Relaxed surfaces of In5P3S3 (Cm)

Miller indices refer to the conventional cell with roughly a = 7.0 Å, b = 12.2 Å, c = 7.0 Å, beta = 109.5°. A slab's termination, or an adsorbate's site, needn't be the most stable one. Unless it was free, the lattice is the bulk crystal's, which may come from another functional.

A (010) slab (10 In, 6 P and 6 S atoms), relaxed in r2SCAN+rVV10:
22
Lattice="7.0106 0 0 -2.3955 6.6655 0 0 0 24.5338" pbc="T T F"
S -0.841 5.639 6.498
P 3.264 2.53 6.892
In 5.433 3.605 7.509
In 3.366 0.123 7.653
In 2.244 3.406 9.067
S -0.108 2.441 9.175
P 2.664 5.878 9.229
S -1.157 5.787 11.141
P 3.407 2.414 11.188
In 1.287 6.532 11.218
In 5.788 3.271 11.271
P -0.098 2.414 13.345
In 2.282 3.271 13.262
In -2.219 6.532 13.316
S 2.349 5.787 13.393
P -0.842 5.878 15.305
S 3.397 2.441 15.359
In 5.749 3.406 15.467
In 6.872 0.123 16.881
In 1.927 3.605 17.025
P -0.242 2.53 17.642
S 2.664 5.639 18.035

A (22-1) slab (40 In, 24 P and 24 S atoms), relaxed in r2SCAN+rVV10 with the first 34 atoms held:
88
Lattice="13.5145 0 0 -1.1514 14.0461 0 0 0 26.3784" pbc="T T F"
In 0.085 3.671 11.083
In -0.491 10.695 11.083
P 0.478 6.109 11.46
In 2.969 6.135 11.507
P -0.098 13.132 11.46
In 2.393 13.158 11.507
P 4.351 1.531 11.639
P 3.776 8.554 11.639
S 7.37 4.216 12.123
S 6.794 11.239 12.123
In 6.842 1.721 12.187
In 6.266 8.744 12.187
In 9.833 4.391 12.521
In 9.257 11.414 12.521
S 10.53 6.79 12.665
S 9.955 13.813 12.665
S 0.613 2.331 13.189
S 0.037 9.354 13.189
In 3.076 2.582 13.544
In 2.5 9.605 13.544
P 3.776 5.002 13.648
P 3.2 12.025 13.648
In 6.266 5.374 14.093
In 5.69 12.397 14.093
P 7.235 0.788 14.47
In 9.726 0.815 14.516
P 6.659 7.811 14.47
In 9.151 7.838 14.516
P 10.533 3.233 14.649
P 9.957 10.257 14.649
S 0.037 5.919 15.132
S -0.539 12.942 15.132
In 13.023 3.423 15.196
In 12.448 10.446 15.196
P 8.497 4.326 6.909
S 1.204 5.957 7.217
P 4.232 8.741 7.412
P 5.239 1.212 7.59
P 7.181 11.611 7.761
In 7.225 2.644 7.949
In 3.388 6.468 7.975
P 11.558 0.079 8.306
P 11.062 7.066 8.332
In 6.362 9.388 8.536
In 10.201 4.727 8.559
In 5.427 13.292 8.655
In 9.4 11.912 8.883
S 1.257 2.445 9.126
In -0.062 6.912 9.126
S 0.547 9.479 9.166
In 3.806 2.448 9.347
In 0.283 0.142 9.412
In 3.002 9.632 9.449
S 3.378 12.098 9.484
S 4.406 4.942 9.648
S 8.026 0.962 10.097
S 7.395 7.778 10.153
In 9.963 7.873 10.412
In 10.536 0.933 10.478
P 11.094 3.38 10.58
P 10.489 10.373 10.581
In 2.509 6.079 15.592
In 1.884 13.065 15.599
S 3.213 8.517 15.699
S 3.622 1.523 15.779
S 6.797 4.004 16.123
S 6.229 10.994 16.107
In 8.73 11.364 16.605
In 9.309 4.22 16.668
P 9.955 6.668 16.668
P 9.475 13.769 16.662
In 12.503 6.801 17.182
In 1.728 9.844 17.214
In 2.313 3.071 17.294
P -0.664 9.323 17.518
P -0.179 2.899 17.682
In 5.572 5.447 17.697
In 4.907 12.324 17.714
In 12.113 13.693 17.746
P 2.437 12.134 17.924
P 3.108 5.344 17.969
In 8.926 0.827 18.099
In 8.464 7.99 18.17
S 12.89 4.724 18.644
S 9.264 3.094 18.806
S 8.926 10.252 18.767
S 6.502 7.066 19.186
S 5.852 13.927 19.195

A (13-3) slab (30 In, 18 P and 18 S atoms), relaxed in r2SCAN+rVV10 with the first 22 atoms held:
66
Lattice="12.1547 0 0 -3.9513 11.5039 0 0 0 24.8235" pbc="T T F"
S 6.718 2.369 11.313
In 2.084 2.918 11.256
In 0.701 6.714 11.336
P 1.276 0.5 11.393
In 8.718 0.81 11.423
S -0.024 4.319 11.403
S 5.466 6.294 11.378
P -1.356 8.173 11.396
P 4.407 9.843 11.393
In -0.596 10.577 11.356
In 7.503 4.788 11.525
In 2.816 9.622 13.299
S 10.15 1.494 13.421
In 5.384 1.914 13.379
P 3.328 3.373 13.439
P 9.09 5.043 13.436
In 4.087 5.777 13.399
P 2.008 7.204 13.436
S 7.451 9.073 13.356
S 0.708 11.023 13.446
In 9.45 7.514 13.466
In -3.919 11.492 13.568
S 7.052 2.546 6.521
P -1.407 7.941 6.9
P 5.218 6.213 7.08
P 3.858 10.023 7.092
S -0.003 4.232 7.169
S 1.339 0.451 7.314
In 8.385 0.882 7.63
In 7.116 4.693 7.609
In -0.84 10.117 7.678
In 5.757 8.538 7.804
In 1.826 2.872 7.851
In -2.491 7.703 9.096
In -1.275 3.928 9.225
In 4.044 5.67 9.297
S 2.018 7.188 9.277
S 0.772 11.125 9.325
In 8.105 11.451 9.328
P 10.08 1.51 9.377
P 3.744 3.16 9.351
P 8.78 5.308 9.366
In 2.845 9.607 9.427
S 7.471 9.068 9.502
S 0.166 4.377 15.262
P 1.713 0.278 15.442
In 8.711 0.878 15.417
In 7.508 4.889 15.395
S -1.292 8.235 15.384
P 6.725 2.425 15.455
S 5.379 6.242 15.506
In 6.148 8.636 15.52
P 3.986 10.007 15.547
In 2.078 2.762 15.598
In 0.915 6.828 15.725
In 10.528 3.889 16.789
In 8.103 11.256 16.989
In 9.281 7.55 17.137
In 5.153 1.794 17.341
S 10.209 1.472 17.391
In 2.255 9.537 17.458
S 3.325 3.301 17.63
P 8.66 5.186 17.719
P 7.333 9.033 17.772
P 1.349 7.385 18.048
S 5.753 0.028 18.796
